Relaxed structures from a DFT study of the reaction O-AlMe2* + H → O-AlMe* + CH4 (ligand's removal by a hydrogen atom; following O-H* + AlMe3 → O-AlMe2* + CH4; the grafted Al is bonded to one O and one OH of the surface) on α-cristobalite SiO2(101) with 4.9 single silanols per nm²

They can include metastable forms and reference structures, such as a clean host or a free molecule. Learned potentials proposed many of the starting structures, and made any amorphous part.

A slab (AlC2H22O64Si32, net moment 1 μB), relaxed in r2SCAN+rVV10 with the first 40 atoms held:
121
Lattice="12.8567 0 0 -2.0524 12.6918 0 0 0 25" pbc="T T F"
H 7.08 2.814 6
H 3.353 5.987 6
H -0.375 9.16 6
H 8.755 12.333 6
H 1.73 0.184 6.474
H 10.859 3.357 6.474
H 7.132 6.53 6.474
H 3.405 9.703 6.474
O 5.86 1.102 7.332
O 2.133 4.275 7.332
O 11.262 7.448 7.332
O 7.535 10.621 7.332
Si 6.589 2.542 7.355
Si 2.862 5.715 7.355
Si -0.866 8.888 7.355
Si 8.264 12.061 7.355
Si 2.254 0.295 7.843
O 9.267 0.518 7.774
Si 11.383 3.467 7.843
O 5.539 3.691 7.774
Si 7.656 6.64 7.843
O 1.812 6.864 7.774
Si 3.929 9.813 7.843
O 10.941 10.037 7.774
O 0 2.816 7.898
O 9.129 5.989 7.898
O 5.402 9.162 7.898
O 1.675 12.335 7.898
Si 5.232 0.017 8.345
O 2.383 1.84 8.29
Si 1.505 3.19 8.345
O 11.512 5.013 8.29
Si 10.634 6.363 8.345
O 7.785 8.186 8.29
Si 6.907 9.536 8.345
O 4.058 11.358 8.29
O 7.806 2.577 8.414
O 4.078 5.75 8.414
O 0.351 8.923 8.414
O 9.481 12.096 8.414
Si 1.645 8.064 8.848
Si 9.105 1.719 8.857
O 10.407 2.673 8.865
Si 5.377 4.895 8.857
O 6.682 5.847 8.864
O 2.954 9.013 8.865
Si 10.784 11.238 8.854
O -0.776 12.2 8.86
O 5.234 0.662 9.826
O 1.528 3.838 9.818
O 10.641 7.001 9.826
O 6.971 10.156 9.83
O 1.399 7.47 10.327
O 8.911 1.154 10.365
O 5.181 4.367 10.375
O 10.625 10.66 10.352
O 0.05 2.177 11.217
O 5.497 8.487 11.23
O 1.738 11.675 11.233
Si 4.557 0.402 11.267
Si 0.84 3.59 11.25
O 9.211 5.33 11.258
Si 9.983 6.758 11.275
Si 6.308 9.888 11.266
O 3.568 1.617 11.646
O -0.177 4.797 11.58
O 8.962 7.96 11.621
O 5.271 11.102 11.554
Si 1.897 7.678 11.85
Si 9.387 1.351 11.903
Si 5.638 4.558 11.919
Si -1.76 10.885 11.89
O 3.369 7.029 12.015
O 10.862 0.76 12.15
O 7.113 3.956 12.152
O 2.053 9.234 12.221
O -0.298 10.275 12.176
O -1.659 12.459 12.24
O 9.457 2.908 12.312
Si 4.879 7.484 12.34
O 5.759 0.411 12.37
Si 12.415 1.137 12.368
O 1.996 3.606 12.379
Si 8.662 4.312 12.401
O 5.729 6.112 12.371
O 11.15 6.782 12.391
O 7.425 9.907 12.427
Si 1.263 10.642 12.415
Si -0.398 5.904 12.745
Si 5.022 12.236 12.663
O 8.345 0.513 12.842
Si 3.315 2.759 12.771
O 0.88 6.893 12.836
Si 8.787 9.083 12.787
O 10.013 10.132 12.819
O 4.595 3.745 12.851
O 4.999 8.342 13.73
O -0.205 1.833 13.823
O 1.64 11.292 13.815
O 8.863 5.009 13.859
H 5 10.472 14.076
O 4.634 11.377 14.059
H 0.695 1.771 14.173
O 2.922 2.112 14.205
H 9.769 5.04 14.197
O -0.742 5.164 14.152
O 8.664 8.396 14.241
H -0.402 4.271 14.283
H 8.479 7.452 14.28
H 4.553 8.025 14.522
H 3.534 1.512 14.649
Al 2.893 11.36 15.035
H 5.389 1.231 15.305
H 2.749 8.818 15.377
C 5.05 0.404 15.943
C 3.087 9.658 15.994
H 4.106 9.452 16.341
H 4.123 0.715 16.436
H 5.794 0.348 16.746
H 2.459 9.636 16.89
H 3.167 11.498 18.528

A slab (AlCH18O64Si32, net moment 1 μB), relaxed in r2SCAN+rVV10 with the first 40 atoms held:
116
Lattice="12.8567 0 0 -2.0524 12.6918 0 0 0 25" pbc="T T F"
H 7.08 2.814 6
H 3.353 5.987 6
H -0.375 9.16 6
H 8.755 12.333 6
H 1.73 0.184 6.474
H 10.859 3.357 6.474
H 7.132 6.53 6.474
H 3.405 9.703 6.474
O 5.86 1.102 7.332
O 2.133 4.275 7.332
O 11.262 7.448 7.332
O 7.535 10.621 7.332
Si 6.589 2.542 7.355
Si 2.862 5.715 7.355
Si -0.866 8.888 7.355
Si 8.264 12.061 7.355
Si 2.254 0.295 7.843
O 9.267 0.518 7.774
Si 11.383 3.467 7.843
O 5.539 3.691 7.774
Si 7.656 6.64 7.843
O 1.812 6.864 7.774
Si 3.929 9.813 7.843
O 10.941 10.037 7.774
O 0 2.816 7.898
O 9.129 5.989 7.898
O 5.402 9.162 7.898
O 1.675 12.335 7.898
Si 5.232 0.017 8.345
O 2.383 1.84 8.29
Si 1.505 3.19 8.345
O 11.512 5.013 8.29
Si 10.634 6.363 8.345
O 7.785 8.186 8.29
Si 6.907 9.536 8.345
O 4.058 11.358 8.29
O 7.806 2.577 8.414
O 4.078 5.75 8.414
O 0.351 8.923 8.414
O 9.481 12.096 8.414
Si 9.105 1.721 8.845
O 10.406 2.675 8.862
Si 5.38 4.896 8.851
O 6.68 5.851 8.861
Si 1.649 8.067 8.858
O 2.954 9.019 8.862
Si 10.776 11.237 8.854
O -0.775 12.19 8.862
O 10.639 7.009 9.821
O 6.91 10.196 9.813
O 5.353 0.575 9.863
O 1.501 3.77 9.856
O 8.884 1.15 10.336
O 10.544 10.673 10.349
O 5.196 4.341 10.351
O 1.446 7.527 10.367
Si 4.512 0.394 11.216
O 9.126 5.381 11.227
O 5.377 8.572 11.207
Si 6.188 9.972 11.229
O 1.592 11.728 11.167
O -0.096 2.198 11.276
Si 0.813 3.545 11.3
Si 9.939 6.783 11.252
O 3.64 1.728 11.399
O 5.17 11.206 11.518
O -0.118 4.825 11.626
O 8.93 8.004 11.57
Si 9.286 1.398 11.88
Si 5.606 4.592 11.899
Si 1.867 7.784 11.914
Si 10.977 10.888 11.896
O -0.417 10.272 12.147
O 10.722 0.736 12.187
O 9.439 2.963 12.235
O 7.072 3.991 12.204
O 3.335 7.179 12.194
O 5.709 6.166 12.253
O 1.964 9.353 12.28
O -1.787 12.458 12.27
Si 12.272 1.132 12.404
Si 8.629 4.352 12.385
O 11.092 6.773 12.384
Si 4.887 7.548 12.376
O 7.332 9.976 12.37
Si 1.114 10.73 12.388
O 1.945 3.433 12.453
O 5.509 0.269 12.573
Si 3.364 2.683 12.702
Si 8.652 9.109 12.726
O 8.126 0.7 12.774
O 4.519 3.821 12.804
Si -0.42 5.95 12.752
O 0.809 6.994 12.849
O 9.911 10.115 12.838
Si 4.962 12.229 12.752
O 8.906 5.035 13.839
O 5.148 8.274 13.815
O 1.366 11.502 13.76
O 12.488 1.802 13.874
O 3.359 1.72 13.971
H 6.06 8.247 14.142
O 8.276 8.363 14.123
H 9.82 5 14.155
O -0.779 5.23 14.169
H 4.845 10.485 14.158
O 4.927 11.448 14.157
Al 4.21 0.242 14.338
H 8.653 7.491 14.288
H 0.405 1.502 14.365
H -0.355 4.388 14.365
H -0.568 12.59 15.139
C 5.145 0.292 16.021
H 6.07 0.869 15.954
H 3.358 11.994 16.392
H 4.518 0.786 16.769

A slab (AlCH18O64Si32, net moment 1 μB), relaxed in r2SCAN+rVV10 with the first 40 atoms held:
116
Lattice="12.8567 0 0 -2.0524 12.6918 0 0 0 25" pbc="T T F"
H 7.08 2.814 6
H 3.353 5.987 6
H -0.375 9.16 6
H 8.755 12.333 6
H 1.73 0.184 6.474
H 10.859 3.357 6.474
H 7.132 6.53 6.474
H 3.405 9.703 6.474
O 5.86 1.102 7.332
O 2.133 4.275 7.332
O 11.262 7.448 7.332
O 7.535 10.621 7.332
Si 6.589 2.542 7.355
Si 2.862 5.715 7.355
Si -0.866 8.888 7.355
Si 8.264 12.061 7.355
Si 2.254 0.295 7.843
O 9.267 0.518 7.774
Si 11.383 3.467 7.843
O 5.539 3.691 7.774
Si 7.656 6.64 7.843
O 1.812 6.864 7.774
Si 3.929 9.813 7.843
O 10.941 10.037 7.774
O 0 2.816 7.898
O 9.129 5.989 7.898
O 5.402 9.162 7.898
O 1.675 12.335 7.898
Si 5.232 0.017 8.345
O 2.383 1.84 8.29
Si 1.505 3.19 8.345
O 11.512 5.013 8.29
Si 10.634 6.363 8.345
O 7.785 8.186 8.29
Si 6.907 9.536 8.345
O 4.058 11.358 8.29
O 7.806 2.577 8.414
O 4.078 5.75 8.414
O 0.351 8.923 8.414
O 9.481 12.096 8.414
Si 1.644 8.063 8.847
Si 9.106 1.719 8.855
O 10.408 2.674 8.865
Si 5.377 4.895 8.857
O 6.682 5.847 8.864
O 2.954 9.013 8.866
Si 10.784 11.238 8.855
O -0.776 12.2 8.86
O 5.235 0.658 9.829
O 1.528 3.842 9.816
O 10.642 7.003 9.824
O 6.966 10.153 9.832
O 1.396 7.46 10.321
O 8.914 1.155 10.363
O 5.181 4.365 10.374
O 10.628 10.663 10.354
O 0.06 2.174 11.212
Si 0.842 3.591 11.247
O 5.491 8.493 11.245
O 1.742 11.676 11.246
Si 4.561 0.402 11.273
O 9.206 5.338 11.255
Si 9.982 6.763 11.273
Si 6.306 9.892 11.272
O -0.183 4.791 11.579
O 8.964 7.968 11.62
O 5.276 11.111 11.563
O 3.571 1.617 11.65
Si 1.896 7.665 11.843
Si 9.395 1.36 11.899
Si 5.642 4.557 11.917
Si -1.756 10.886 11.893
O 3.369 7.016 12.006
O 10.868 0.764 12.146
O 7.116 3.952 12.147
O 2.054 9.223 12.205
O -0.296 10.274 12.181
O -1.653 12.46 12.245
O 9.469 2.918 12.302
Si 4.874 7.479 12.344
O 5.761 0.413 12.378
Si 12.422 1.139 12.366
O 2 3.611 12.374
Si 8.664 4.316 12.397
O 5.734 6.112 12.366
O 11.15 6.782 12.39
O 7.426 9.909 12.431
Si 1.268 10.629 12.415
Si -0.401 5.899 12.744
Si 5.032 12.248 12.67
O 8.351 0.531 12.84
Si 3.317 2.765 12.769
O 0.881 6.884 12.832
Si 8.79 9.088 12.788
O 10.015 10.137 12.821
O 4.6 3.746 12.851
O 4.98 8.322 13.744
O -0.201 1.841 13.819
O 1.656 11.259 13.825
O 8.858 5.008 13.857
H 5.064 10.517 14.123
O 4.663 11.406 14.081
H 0.698 1.78 14.172
O 2.919 2.125 14.206
H 9.763 5.046 14.197
O -0.746 5.159 14.15
O 8.673 8.4 14.243
H -0.414 4.263 14.276
H 8.455 7.464 14.286
H 4.512 8.002 14.521
H 3.536 1.549 14.671
Al 2.892 11.319 15.06
H 5.352 1.164 15.309
C 5.006 0.366 15.981
H 4.047 0.66 16.419
H 5.722 0.351 16.807
